Relaxed point defects in MgSiGa2N4 (Pmn21)

Each is one defect in a periodic cell, named by the atoms that it adds and removes. Nearby atoms may have rearranged, and its site needn't be the most stable one. Unless it was free, the lattice is the bulk crystal's, which may come from another functional.

Ga in place of one N atom (Ga17Mg8N31Si8, charge +4), loosely relaxed in r2SCAN:
64
Lattice="6.4034 5.3871 -5.0908 6.4034 -5.3871 -5.0908 -6.4034 5.3871 -5.0908" pbc="T T T"
N 6.397 4.75 -13.227
Ga 8.032 3.57 -12.807
Ga 4.782 3.625 -12.721
N 6.392 1.072 -10.98
N 4.639 3.629 -10.767
N 8.073 3.761 -10.813
N 3.251 0.691 -10.672
N 9.516 0.726 -10.723
N 1.772 3.679 -10.746
N 1.85 8.962 -10.747
N 3.25 6.113 -10.636
Ga 1.816 1.859 -10.271
Ga 4.8 1.754 -10.193
Ga 7.97 1.775 -10.202
Ga 1.617 7.134 -10.168
Si 3.222 4.433 -10.14
Mg 6.332 4.048 -9.739
Si -0.082 1.004 -8.809
N 3.221 -1.042 -8.428
N 9.582 -1.024 -8.405
N -1.5 1.81 -8.372
N 3.17 4.296 -8.407
N 4.992 1.809 -8.251
N 7.828 1.806 -8.259
N 1.376 1.724 -8.211
N 1.417 7.146 -8.238
N -1.427 7.177 -8.223
N 6.404 -0.691 -8.119
N -0.015 4.666 -8.112
N 6.396 4.642 -7.798
Mg 3.247 0.881 -7.699
Mg 9.612 0.888 -7.654
Ga -1.579 3.616 -7.65
Mg 3.16 6.214 -7.697
Ga 4.83 -1.713 -7.64
Ga 7.978 -1.686 -7.584
Si 6.406 0.994 -7.633
Ga 1.539 3.615 -7.608
Ga 8.09 3.582 -7.566
Mg -3.151 6.233 -7.643
Si -0.011 6.353 -7.626
Ga 4.699 3.575 -7.534
Ga 0.536 0.447 -6.498
N 6.4 1.091 -5.888
N 4.566 -1.667 -5.725
N -1.727 3.573 -5.686
N 1.731 3.616 -5.652
N 6.384 -4.32 -5.571
N 3.144 0.786 -5.57
N 4.557 3.617 -5.63
Mg 6.415 4.333 -5.429
Ga 4.516 -3.468 -5.206
Si 3.152 -0.895 -5.074
Mg 6.375 -0.83 -5.109
Ga 4.8 1.79 -5.056
Si -3.161 4.397 -5.067
Mg -0.007 4.559 -5.117
Ga -1.681 1.802 -4.962
Si 3.158 4.449 -5.048
Ga 1.738 1.903 -4.838
N 3.198 -1.036 -3.345
N -1.409 1.762 -3.027
N 1.426 1.779 -2.947
Si -0.005 0.96 -2.385

Ga in place of one N atom (Ga17Mg8N31Si8, charge +6), loosely relaxed in r2SCAN:
64
Lattice="6.4034 5.3871 -5.0908 6.4034 -5.3871 -5.0908 -6.4034 5.3871 -5.0908" pbc="T T T"
N 6.402 4.667 -13.171
Ga 4.763 3.711 -12.682
Ga 8.041 3.711 -12.683
N 6.402 1.083 -10.971
N 4.556 3.65 -10.76
N 8.248 3.65 -10.761
N 1.813 9.086 -10.753
N 3.359 0.677 -10.713
N 9.446 0.677 -10.712
N 1.655 3.585 -10.647
N 3.162 6.131 -10.621
Ga 1.84 1.604 -10.34
Ga 4.795 1.841 -10.153
Ga 8.009 1.841 -10.153
Mg 6.402 4.508 -10.168
Ga 1.619 7.262 -10.182
Mg -0.001 9.896 -10.171
Si 3.159 4.456 -10.116
Ga 0 2.8 -9.49
N 3.231 -1.008 -8.389
N 9.573 -1.008 -8.388
N 3.196 4.364 -8.387
N -1.355 1.831 -8.293
N 1.355 1.829 -8.292
N 4.956 1.86 -8.249
N 7.847 1.86 -8.249
N -1.442 7.23 -8.242
N 1.439 7.23 -8.242
N 6.402 4.724 -8.065
N 6.402 -0.641 -7.986
Ga 4.807 -1.78 -7.657
Ga 7.996 -1.78 -7.656
Si 6.402 1.142 -7.669
Mg 3.142 6.267 -7.699
Mg 3.285 0.859 -7.622
Mg 9.517 0.858 -7.622
Ga 4.852 3.686 -7.589
Ga 7.951 3.686 -7.59
Si -0.001 0.903 -7.528
Si -0.001 6.828 -7.517
Ga -1.969 3.419 -7.414
Ga 1.967 3.419 -7.414
Mg 6.401 -0.588 -5.851
N 6.402 1.328 -5.933
N 6.402 -4.255 -5.781
N -0.001 1.042 -5.827
N 4.588 3.7 -5.661
N 4.744 -1.802 -5.557
N -1.736 3.578 -5.59
N 1.733 3.579 -5.59
N 3.239 0.744 -5.53
Ga 4.561 -3.782 -5.247
Ga 4.782 1.875 -5.091
Si 3.241 -0.931 -5.026
Ga -1.605 1.713 -4.996
Ga 1.602 1.713 -4.995
Si -3.167 4.428 -5.032
Si 3.165 4.429 -5.031
Mg -0.002 4.561 -5.048
N 3.204 -1.024 -3.297
N -1.446 1.775 -3.051
N 1.443 1.775 -3.05
Mg 3.26 0.88 -2.609
Si -0.002 0.997 -2.483

Ga in place of one N atom (Ga17Mg8N31Si8, charge -2), loosely relaxed in r2SCAN:
64
Lattice="6.4034 5.3871 -5.0908 6.4034 -5.3871 -5.0908 -6.4034 5.3871 -5.0908" pbc="T T T"
N 6.383 4.699 -13.211
Ga 4.777 3.746 -12.695
Ga 7.988 3.745 -12.694
N 6.383 1.196 -10.914
N 1.853 3.56 -10.897
N 4.631 3.691 -10.763
N 8.132 3.691 -10.763
N 1.73 9.03 -10.761
N 3.191 0.727 -10.696
N 9.572 0.726 -10.695
N 3.13 6.111 -10.615
Ga 1.599 1.794 -10.154
Ga 4.741 1.832 -10.191
Ga 8.023 1.832 -10.188
Si 3.172 4.415 -10.158
Mg 6.381 4.546 -10.169
Ga 1.542 7.172 -10.122
N 3.181 -0.975 -8.426
N 9.582 -0.977 -8.425
N 3.279 4.281 -8.431
Ga -0.021 4.631 -8.44
N 4.947 1.775 -8.261
N 7.816 1.774 -8.259
N -1.519 1.642 -8.208
N 1.475 1.643 -8.207
N 1.44 7.35 -8.19
N -1.482 7.351 -8.19
N 6.381 -0.742 -8.072
N 6.38 4.663 -8.084
Ga 4.73 -1.828 -7.73
Ga 8.032 -1.828 -7.73
Si 6.382 0.999 -7.694
Mg 3.1 6.205 -7.691
Mg 3.239 0.869 -7.612
Mg 9.525 0.868 -7.613
Si -0.022 0.975 -7.625
Ga -1.728 3.52 -7.568
Ga 1.682 3.522 -7.569
Ga 4.828 3.601 -7.604
Ga 7.932 3.601 -7.605
Si -0.021 6.565 -7.586
N 6.381 1.177 -5.979
N 6.381 -4.308 -5.864
N -0.023 1.065 -5.875
N 4.507 -1.826 -5.806
Mg 6.382 -0.895 -5.686
N 4.629 3.643 -5.669
N -1.866 3.561 -5.58
N 1.823 3.56 -5.582
N 3.23 0.724 -5.523
Mg -0.022 4.537 -5.395
Ga 4.76 -3.592 -5.064
Si 3.187 -0.972 -5.066
Ga -1.654 1.733 -5.067
Ga 1.609 1.733 -5.067
Si -3.25 4.445 -5.064
Si 3.206 4.445 -5.063
Mg 6.381 4.552 -5.101
Ga 4.818 1.785 -5.03
N 3.08 -1.108 -3.339
N -1.46 1.708 -3.135
N 1.416 1.707 -3.135
Mg 3.26 0.818 -2.602
Si -0.022 0.95 -2.508

Ga in place of one N atom (Ga17Mg8N31Si8, charge -4), loosely relaxed in r2SCAN:
64
Lattice="6.4034 5.3871 -5.0908 6.4034 -5.3871 -5.0908 -6.4034 5.3871 -5.0908" pbc="T T T"
N 6.367 4.621 -13.193
Ga 8.003 3.752 -12.694
Ga 4.816 3.667 -12.639
N 1.873 3.556 -10.992
N 6.368 1.234 -10.922
N 3.227 0.719 -10.764
N 8.139 3.691 -10.754
N 9.555 0.76 -10.675
N 4.656 3.675 -10.733
N 1.72 9.057 -10.747
N 3.131 6.129 -10.626
Ga 1.589 1.78 -10.318
Ga 4.732 1.828 -10.159
Ga 7.996 1.83 -10.162
Si 3.164 4.409 -10.202
Mg 6.399 4.589 -10.184
Ga 1.564 7.197 -10.107
N 1.394 1.425 -8.488
N 3.285 4.316 -8.491
N 3.194 -0.957 -8.425
N 9.74 -0.897 -8.29
N -1.523 1.657 -8.254
Ga 0.224 4.506 -8.327
N 4.926 1.771 -8.23
N 7.782 1.763 -8.229
N -1.457 7.272 -8.202
N 1.457 7.353 -8.182
N 6.358 4.631 -8.101
Ga 8.001 -1.78 -7.943
N 6.303 -0.715 -7.852
Ga 4.73 -1.819 -7.7
Si -0.043 0.929 -7.715
Mg 3.081 6.168 -7.681
Mg 3.161 0.918 -7.565
Mg 9.537 0.922 -7.583
Si 6.342 0.995 -7.626
Ga -1.678 3.543 -7.63
Ga 4.765 3.602 -7.589
Ga 7.915 3.601 -7.593
Si 0.012 6.524 -7.594
Ga 1.902 3.183 -7.498
N -0.023 1.082 -5.956
N 6.339 -4.333 -5.945
N 6.378 1.239 -5.913
N 4.517 -1.838 -5.767
Mg 6.411 -0.886 -5.649
N -1.881 3.566 -5.614
N 4.55 3.69 -5.632
Mg -0.05 4.558 -5.633
N 3.284 0.679 -5.457
Ga 1.669 1.926 -5.306
Ga 4.764 -3.605 -5.093
Ga -1.635 1.749 -5.098
Si -3.242 4.466 -5.071
Mg 6.359 4.57 -5.086
Si 3.196 -0.99 -5.043
Ga 4.786 1.827 -5.035
N 1.614 3.825 -4.885
Si 3.167 4.524 -4.913
N 3.088 -1.152 -3.323
N -1.481 1.714 -3.167
N 1.405 1.661 -3.202
Mg 3.221 0.818 -2.683
Si -0.023 0.942 -2.579

Ga in place of one N atom (Ga17Mg8N31Si8, charge +3, atomic moments summing to 0.7 μB), loosely relaxed in r2SCAN:
64
Lattice="6.4034 5.3871 -5.0908 6.4034 -5.3871 -5.0908 -6.4034 5.3871 -5.0908" pbc="T T T"
N 6.393 4.791 -13.179
Ga 4.787 3.637 -12.712
Ga 8.014 3.627 -12.728
N 6.396 1.059 -10.957
N 4.648 3.65 -10.754
N 1.781 3.675 -10.783
N 8.148 3.662 -10.764
N 3.261 0.699 -10.687
N 9.522 0.691 -10.725
N 1.837 8.978 -10.744
N 3.165 6.119 -10.62
Ga 1.832 1.869 -10.296
Ga 4.806 1.758 -10.172
Ga 7.99 1.758 -10.184
Si 3.208 4.446 -10.147
Ga 1.595 7.155 -10.141
Mg 6.395 4.111 -9.808
Si -0.048 1.015 -8.835
N 3.207 -1.027 -8.415
N 9.591 -1.024 -8.411
N -1.48 1.806 -8.37
N 3.178 4.31 -8.413
N 1.388 1.779 -8.28
N 4.975 1.786 -8.232
N 7.827 1.786 -8.242
N -1.415 7.194 -8.202
N 1.409 7.188 -8.211
N 6.403 -0.701 -8.12
N -0.007 4.683 -8.107
N 6.401 4.637 -7.838
Mg -3.146 6.233 -7.665
Mg 3.153 6.232 -7.705
Ga 4.822 -1.719 -7.645
Ga 7.982 -1.714 -7.626
Mg 3.195 0.881 -7.642
Mg 9.608 0.883 -7.639
Si 6.403 0.982 -7.62
Ga -1.574 3.623 -7.635
Ga 1.553 3.63 -7.616
Ga 4.715 3.572 -7.557
Ga 8.088 3.572 -7.568
Si -0.004 6.371 -7.603
Ga 0.126 0.725 -6.448
N 6.409 1.086 -5.88
N 4.608 -1.701 -5.718
N -1.748 3.586 -5.673
N 1.744 3.579 -5.657
N 6.395 -4.34 -5.589
N 4.569 3.598 -5.642
N 3.263 0.743 -5.533
Mg 6.407 4.329 -5.418
Ga 4.529 -3.503 -5.233
Si 3.192 -0.929 -5.065
Mg 6.395 -0.836 -5.114
Si -3.171 4.41 -5.057
Si 3.166 4.417 -5.056
Mg -0.003 4.53 -5.114
Ga -1.694 1.764 -5.007
Ga 4.826 1.775 -5.042
Ga 1.76 1.783 -4.936
N 3.211 -1.053 -3.33
N -1.418 1.759 -3.029
N 1.431 1.76 -2.993
Si -0.002 0.958 -2.419

Ga in place of one N atom (Ga17Mg8N31Si8, charge +1, atomic moments summing to 0.7 μB), loosely relaxed in r2SCAN:
64
Lattice="6.4034 5.3871 -5.0908 6.4034 -5.3871 -5.0908 -6.4034 5.3871 -5.0908" pbc="T T T"
N 6.402 4.66 -13.2
Ga 4.777 3.74 -12.698
Ga 8.027 3.74 -12.697
N 6.402 1.079 -11.026
N 1.78 3.6 -10.761
N 4.621 3.655 -10.763
N 8.186 3.655 -10.763
N 1.779 9.041 -10.781
N 3.218 0.729 -10.687
N 9.587 0.73 -10.687
N 3.168 6.112 -10.621
Ga 1.617 1.745 -10.161
Ga 4.771 1.8 -10.206
Ga 8.033 1.8 -10.206
Mg 6.403 4.526 -10.196
Ga 1.612 7.215 -10.164
Si 3.192 4.425 -10.141
N 3.23 -1.013 -8.426
N 9.573 -1.013 -8.428
N 3.237 4.307 -8.407
N 4.973 1.787 -8.268
N 7.83 1.787 -8.268
Ga -0.005 4.572 -8.274
N -1.49 1.603 -8.213
N 1.487 1.603 -8.214
N -1.486 7.336 -8.229
N 1.482 7.335 -8.229
N 6.402 4.667 -8.113
N 6.402 -0.727 -8.013
Ga 4.757 -1.836 -7.666
Ga 8.048 -1.838 -7.668
Si 6.402 1.035 -7.668
Mg 3.153 6.234 -7.675
Si -0.002 6.687 -7.677
Mg 3.278 0.832 -7.628
Mg 9.525 0.831 -7.629
Si -0.002 0.926 -7.604
Ga 4.846 3.624 -7.623
Ga 7.958 3.624 -7.623
Ga -1.808 3.364 -7.531
Ga 1.804 3.366 -7.536
N 6.402 -4.332 -5.858
N -0.002 1.055 -5.866
N 6.402 1.177 -5.926
Mg 6.405 -0.829 -5.798
N 4.626 -1.785 -5.666
N 4.622 3.654 -5.691
N -1.794 3.582 -5.612
N 1.791 3.583 -5.616
N 3.233 0.725 -5.53
Ga 4.784 -3.642 -5.069
Ga 4.788 1.829 -5.074
Si -3.208 4.448 -5.069
Si 3.205 4.449 -5.071
Mg -0.002 4.518 -5.113
Mg 6.402 4.525 -5.103
Si 3.21 -0.962 -5.048
Ga -1.614 1.728 -5.044
Ga 1.611 1.729 -5.046
N 3.163 -1.081 -3.314
N -1.436 1.727 -3.112
N 1.432 1.726 -3.114
Mg 3.247 0.846 -2.584
Si -0.001 0.946 -2.502

Ga in place of one N atom (Ga17Mg8N31Si8, charge +5, atomic moments summing to 0.6 μB), loosely relaxed in r2SCAN:
64
Lattice="6.4034 5.3871 -5.0908 6.4034 -5.3871 -5.0908 -6.4034 5.3871 -5.0908" pbc="T T T"
N 6.402 4.657 -13.179
Ga 4.771 3.689 -12.686
Ga 8.033 3.689 -12.686
N 6.402 1.075 -10.967
N 4.567 3.641 -10.767
N 8.237 3.64 -10.767
N 1.806 9.059 -10.761
N 3.271 0.71 -10.679
N 9.533 0.71 -10.68
N 1.673 3.603 -10.664
N 3.173 6.127 -10.639
Ga 1.704 1.651 -10.301
Ga 4.766 1.823 -10.164
Ga 8.038 1.823 -10.164
Mg 6.402 4.502 -10.192
Ga 1.622 7.234 -10.187
Si 3.167 4.452 -10.13
Ga -0.002 3.149 -9.115
N 3.215 -1.014 -8.389
N 9.589 -1.014 -8.389
N 3.213 4.365 -8.394
N -1.366 1.814 -8.27
N 1.363 1.813 -8.27
N 4.957 1.837 -8.257
N 7.847 1.837 -8.258
N -1.446 7.204 -8.24
N 1.443 7.204 -8.24
N 6.402 4.694 -8.114
N 6.402 -0.659 -7.998
Ga 4.796 -1.792 -7.661
Ga 8.008 -1.792 -7.66
Si 6.402 1.121 -7.676
Mg 3.173 6.269 -7.672
Mg 3.26 0.871 -7.641
Mg 9.544 0.871 -7.641
Ga 4.855 3.664 -7.602
Ga 7.949 3.664 -7.602
Si -0.001 0.9 -7.541
Si -0.001 6.763 -7.529
Ga -1.928 3.486 -7.419
Ga 1.925 3.485 -7.418
Mg 6.402 -0.633 -5.877
N 6.402 1.296 -5.938
N 6.402 -4.34 -5.841
N -0.001 1.048 -5.837
N 4.595 3.672 -5.67
N 4.728 -1.785 -5.573
N -1.751 3.606 -5.582
N 1.749 3.605 -5.582
N 3.228 0.74 -5.548
Ga 4.696 -3.736 -5.21
Ga 4.779 1.847 -5.096
Mg 6.402 4.492 -5.098
Si 3.234 -0.935 -5.04
Ga -1.61 1.724 -5.015
Ga 1.607 1.724 -5.014
Si -3.197 4.445 -5.033
Si 3.195 4.445 -5.033
Mg -0.001 4.557 -5.042
N 3.188 -1.022 -3.304
N -1.436 1.769 -3.08
N 1.433 1.768 -3.08
Mg 3.227 0.882 -2.581
Si -0.002 0.965 -2.506

Ga in place of one N atom (Ga17Mg8N31Si8, charge -1, atomic moments summing to 0.6 μB), loosely relaxed in r2SCAN:
64
Lattice="6.4034 5.3871 -5.0908 6.4034 -5.3871 -5.0908 -6.4034 5.3871 -5.0908" pbc="T T T"
N 6.382 4.696 -13.214
Ga 4.772 3.751 -12.705
Ga 7.992 3.75 -12.704
N 6.382 1.148 -10.961
N 1.822 3.579 -10.845
N 4.627 3.676 -10.774
N 8.136 3.677 -10.773
N 1.737 9.038 -10.77
N 3.197 0.729 -10.699
N 9.565 0.728 -10.699
N 3.137 6.113 -10.621
Ga 1.604 1.775 -10.16
Ga 4.751 1.819 -10.198
Ga 8.012 1.82 -10.197
Si 3.184 4.419 -10.155
Mg 6.381 4.547 -10.183
Ga 1.566 7.197 -10.141
N 3.193 -0.984 -8.43
N 9.571 -0.985 -8.431
N 3.289 4.292 -8.432
N 4.956 1.775 -8.26
N 7.807 1.775 -8.259
Ga -0.021 4.606 -8.335
N -1.522 1.632 -8.216
N 1.477 1.632 -8.215
N -1.491 7.354 -8.211
N 1.447 7.354 -8.21
N 6.382 4.671 -8.097
N 6.382 -0.743 -8.049
Ga 4.73 -1.828 -7.701
Ga 8.034 -1.828 -7.704
Si 6.381 0.999 -7.674
Mg 3.108 6.213 -7.695
Mg 3.244 0.86 -7.62
Mg 9.519 0.86 -7.622
Si -0.022 0.97 -7.625
Ga -1.775 3.485 -7.581
Ga 1.735 3.485 -7.583
Ga 4.838 3.611 -7.617
Ga 7.925 3.61 -7.615
Si -0.022 6.617 -7.631
N 6.381 -4.307 -5.867
N -0.024 1.069 -5.878
N 6.382 1.154 -5.942
N 4.539 -1.807 -5.753
Mg 6.382 -0.886 -5.692
N 4.622 3.65 -5.681
N -1.851 3.572 -5.605
N 1.806 3.57 -5.606
N 3.222 0.726 -5.529
Mg -0.022 4.523 -5.269
Ga 4.753 -3.613 -5.07
Si 3.176 -0.968 -5.063
Ga -1.649 1.741 -5.065
Ga 1.602 1.739 -5.065
Ga 4.795 1.808 -5.051
Si -3.24 4.448 -5.07
Si 3.196 4.447 -5.072
Mg 6.381 4.552 -5.105
N 3.072 -1.097 -3.34
N -1.461 1.721 -3.132
N 1.415 1.72 -3.132
Mg 3.251 0.826 -2.604
Si -0.023 0.955 -2.512

Ga in place of one N atom (Ga17Mg8N31Si8, charge -3, atomic moments summing to 0.6 μB), loosely relaxed in r2SCAN:
64
Lattice="6.4034 5.3871 -5.0908 6.4034 -5.3871 -5.0908 -6.4034 5.3871 -5.0908" pbc="T T T"
N 6.351 4.651 -13.193
Ga 4.781 3.686 -12.687
Ga 7.989 3.759 -12.698
N 6.377 1.222 -10.921
N 1.856 3.565 -10.933
N 4.632 3.675 -10.777
N 8.134 3.693 -10.76
N 1.721 9.047 -10.755
N 3.203 0.725 -10.721
N 9.557 0.74 -10.677
N 3.125 6.136 -10.656
Ga 1.584 1.792 -10.222
Ga 4.738 1.832 -10.188
Ga 8.006 1.836 -10.177
Si 3.177 4.434 -10.195
Mg 6.369 4.548 -10.178
Ga 1.542 7.183 -10.125
N 3.338 4.382 -8.494
N 3.187 -0.953 -8.417
N 9.63 -0.954 -8.368
N 1.406 1.501 -8.356
N 4.957 1.77 -8.267
Ga 0.169 4.508 -8.326
N -1.532 1.647 -8.229
N 7.804 1.78 -8.244
N -1.476 7.29 -8.212
N 1.442 7.366 -8.198
N 6.37 4.65 -8.09
N 6.362 -0.729 -8.043
Ga 8.014 -1.812 -7.799
Ga 4.737 -1.804 -7.715
Si -0.049 0.944 -7.664
Si 6.37 0.993 -7.675
Mg 3.086 6.214 -7.68
Mg 3.194 0.939 -7.603
Mg 9.527 0.89 -7.618
Ga -1.685 3.54 -7.602
Ga 4.777 3.59 -7.598
Ga 7.93 3.614 -7.602
Si 0 6.538 -7.596
Ga 1.888 3.344 -7.494
N 6.368 1.179 -5.957
N 6.351 -4.313 -5.899
N -0.023 1.068 -5.904
N 4.519 -1.814 -5.785
Mg 6.397 -0.889 -5.609
N -1.879 3.568 -5.598
N 4.613 3.674 -5.642
N 3.228 0.711 -5.502
Mg -0.041 4.555 -5.453
N 1.748 3.635 -5.331
Ga 4.755 -3.592 -5.075
Si 3.187 -0.975 -5.059
Ga -1.656 1.748 -5.082
Ga 1.613 1.758 -5.091
Ga 4.793 1.808 -5.05
Si -3.249 4.456 -5.061
Mg 6.376 4.569 -5.086
Si 3.192 4.469 -5.001
N 3.096 -1.119 -3.335
N -1.469 1.729 -3.15
N 1.408 1.685 -3.14
Mg 3.244 0.813 -2.616
Si -0.039 0.943 -2.533

Ga in place of one Mg atom (Ga17Mg7N32Si8, charge +1), relaxed in r2SCAN:
64
Lattice="6.4034 5.3871 -5.0908 6.4034 -5.3871 -5.0908 -6.4034 5.3871 -5.0908" pbc="T T T"
N 6.406 4.656 -13.196
Ga 4.809 3.609 -12.726
Ga 8.003 3.609 -12.726
N 6.405 1.049 -10.992
N 4.586 3.612 -10.781
N 8.226 3.612 -10.781
N 1.692 3.67 -10.751
N 1.772 9.006 -10.78
N 3.192 0.734 -10.66
N 9.619 0.734 -10.659
N 3.201 6.118 -10.667
Ga 1.599 1.769 -10.169
Ga 4.789 1.77 -10.178
Ga 8.022 1.77 -10.178
Si 3.191 4.447 -10.158
Mg 6.406 4.512 -10.236
Ga 1.628 7.172 -10.178
N 3.21 -1.061 -8.428
N 9.602 -1.061 -8.429
N 3.199 4.332 -8.425
N -1.421 1.764 -8.227
N 1.426 1.763 -8.228
N 4.985 1.759 -8.222
N 7.827 1.76 -8.223
N 0.003 4.664 -8.197
N -1.427 7.152 -8.239
N 1.432 7.152 -8.239
N 6.405 -0.732 -8.137
N 6.405 4.662 -8.135
Ga 4.825 -1.776 -7.653
Ga 7.986 -1.776 -7.653
Mg 3.203 0.86 -7.675
Mg 9.609 0.86 -7.675
Mg 3.205 6.251 -7.666
Si 6.407 0.941 -7.645
Si 0.003 0.957 -7.617
Ga -1.601 3.597 -7.628
Ga 1.607 3.597 -7.628
Ga 4.821 3.612 -7.64
Ga 7.99 3.613 -7.64
Si 0.003 6.369 -7.642
N 6.406 -4.333 -5.885
N 6.406 0.969 -5.859
N 0.002 1.055 -5.876
N 4.716 -1.718 -5.659
N -1.772 3.63 -5.692
N 1.776 3.631 -5.691
N 4.638 3.618 -5.689
N 3.207 0.731 -5.576
Ga 4.81 -3.619 -5.077
Si 3.217 -0.941 -5.067
Ga 6.406 -0.843 -5.098
Ga -1.606 1.779 -5.084
Ga 1.611 1.78 -5.085
Ga 4.78 1.784 -5.086
Si -3.203 4.43 -5.082
Si 3.209 4.429 -5.082
Mg 0.002 4.524 -5.126
Mg 6.406 4.527 -5.117
N 3.209 -1.056 -3.334
N -1.426 1.766 -3.133
N 1.431 1.767 -3.134
Mg 3.203 0.863 -2.576
Si 0.003 0.957 -2.539

Ga in place of one Si atom (Ga17Mg8N32Si7, charge -1), relaxed in r2SCAN:
64
Lattice="6.4034 5.3871 -5.0908 6.4034 -5.3871 -5.0908 -6.4034 5.3871 -5.0908" pbc="T T T"
N 6.403 4.492 -13.275
Ga 4.821 3.578 -12.735
Ga 7.984 3.578 -12.735
N 6.403 1.06 -10.977
N 4.621 3.612 -10.779
N 8.184 3.612 -10.779
N 1.778 3.651 -10.788
N 1.785 9 -10.785
N 3.206 0.717 -10.681
N 9.599 0.717 -10.682
N 3.207 6.121 -10.668
Ga 1.625 1.797 -10.178
Ga 4.785 1.77 -10.182
Ga 8.021 1.77 -10.182
Si 3.208 4.438 -10.174
Mg 6.402 4.508 -10.199
Ga 1.616 7.159 -10.178
N 3.196 -1.062 -8.432
N 9.609 -1.062 -8.432
N 3.225 4.363 -8.435
N -1.556 1.833 -8.277
N 1.554 1.832 -8.277
N 4.981 1.76 -8.235
N 7.825 1.761 -8.235
N -1.438 7.109 -8.235
N 1.436 7.109 -8.235
N 6.403 -0.72 -8.132
N -0.001 4.652 -8.111
N 6.402 4.658 -8.091
Mg 3.205 0.859 -7.67
Mg 9.6 0.859 -7.67
Mg 3.21 6.251 -7.668
Ga 4.811 -1.765 -7.633
Ga 7.995 -1.765 -7.634
Ga -0.001 0.939 -7.633
Si 6.403 0.961 -7.631
Ga -1.615 3.614 -7.641
Ga 1.612 3.614 -7.642
Ga 4.806 3.607 -7.636
Ga 7.999 3.607 -7.636
Si -0.001 6.332 -7.631
N 6.402 -4.32 -5.868
N 6.403 1.056 -5.887
N 4.625 -1.736 -5.696
N 0 1.03 -5.728
N -1.775 3.629 -5.681
N 1.773 3.629 -5.682
N 4.618 3.614 -5.695
N 3.195 0.734 -5.577
Ga 4.776 -3.59 -5.087
Si 3.194 -0.949 -5.083
Mg 6.403 -0.863 -5.113
Ga -1.601 1.779 -5.067
Ga 1.6 1.78 -5.067
Ga 4.787 1.773 -5.087
Si -3.201 4.426 -5.083
Si 3.2 4.426 -5.084
Mg -0.001 4.522 -5.142
Mg 6.403 4.515 -5.142
N 3.177 -1.024 -3.344
N -1.433 1.778 -3.108
N 1.431 1.777 -3.108
Mg 3.191 0.864 -2.577
Si -0.001 0.968 -2.522

Si in place of one N atom (Ga16Mg8N31Si9, charge +1, atomic moments summing to 1.2 μB), loosely relaxed in r2SCAN:
64
Lattice="6.4034 5.3871 -5.0908 6.4034 -5.3871 -5.0908 -6.4034 5.3871 -5.0908" pbc="T T T"
N 6.404 4.66 -13.199
Ga 4.787 3.71 -12.692
Ga 8.02 3.711 -12.692
N 6.404 1.117 -10.952
N 1.813 3.588 -10.806
N 4.63 3.662 -10.754
N 8.177 3.662 -10.754
N 1.778 9.034 -10.774
N 3.218 0.729 -10.677
N 9.589 0.729 -10.676
N 3.171 6.115 -10.623
Ga 1.62 1.759 -10.17
Ga 4.767 1.812 -10.178
Ga 8.04 1.813 -10.178
Si 3.192 4.426 -10.154
Mg 6.404 4.531 -10.191
Ga 1.603 7.201 -10.153
N 3.215 -1.021 -8.428
N 9.592 -1.022 -8.428
N 3.225 4.313 -8.41
Si -0.001 4.569 -8.332
N -1.476 1.637 -8.217
N 1.475 1.638 -8.216
N 4.97 1.786 -8.244
N 7.837 1.786 -8.244
N -1.465 7.292 -8.209
N 1.467 7.294 -8.209
N 6.404 4.665 -8.108
N 6.404 -0.728 -8.025
Ga 4.757 -1.833 -7.683
Ga 8.05 -1.833 -7.682
Si 6.404 1.025 -7.653
Mg 3.166 6.24 -7.665
Mg 3.266 0.83 -7.628
Mg 9.541 0.83 -7.629
Si 0 0.928 -7.608
Ga 4.844 3.622 -7.614
Ga 7.963 3.622 -7.615
Si 0.002 6.636 -7.595
Ga -1.794 3.391 -7.53
Ga 1.796 3.391 -7.53
N 6.404 -4.326 -5.861
N 0 1.059 -5.871
N 6.404 1.151 -5.913
Mg 6.404 -0.875 -5.768
N 4.591 -1.8 -5.716
N 4.627 3.647 -5.683
N -1.791 3.589 -5.619
N 1.791 3.589 -5.619
N 3.233 0.729 -5.532
Ga 4.784 -3.628 -5.079
Si 3.212 -0.961 -5.063
Ga -1.613 1.73 -5.05
Ga 1.613 1.73 -5.05
Ga 4.801 1.814 -5.062
Si -3.212 4.448 -5.068
Si 3.213 4.448 -5.068
Mg 0 4.54 -5.126
Mg 6.404 4.53 -5.103
N 3.178 -1.074 -3.319
N -1.432 1.726 -3.123
N 1.432 1.726 -3.123
Mg 3.238 0.853 -2.574
Si 0 0.949 -2.506
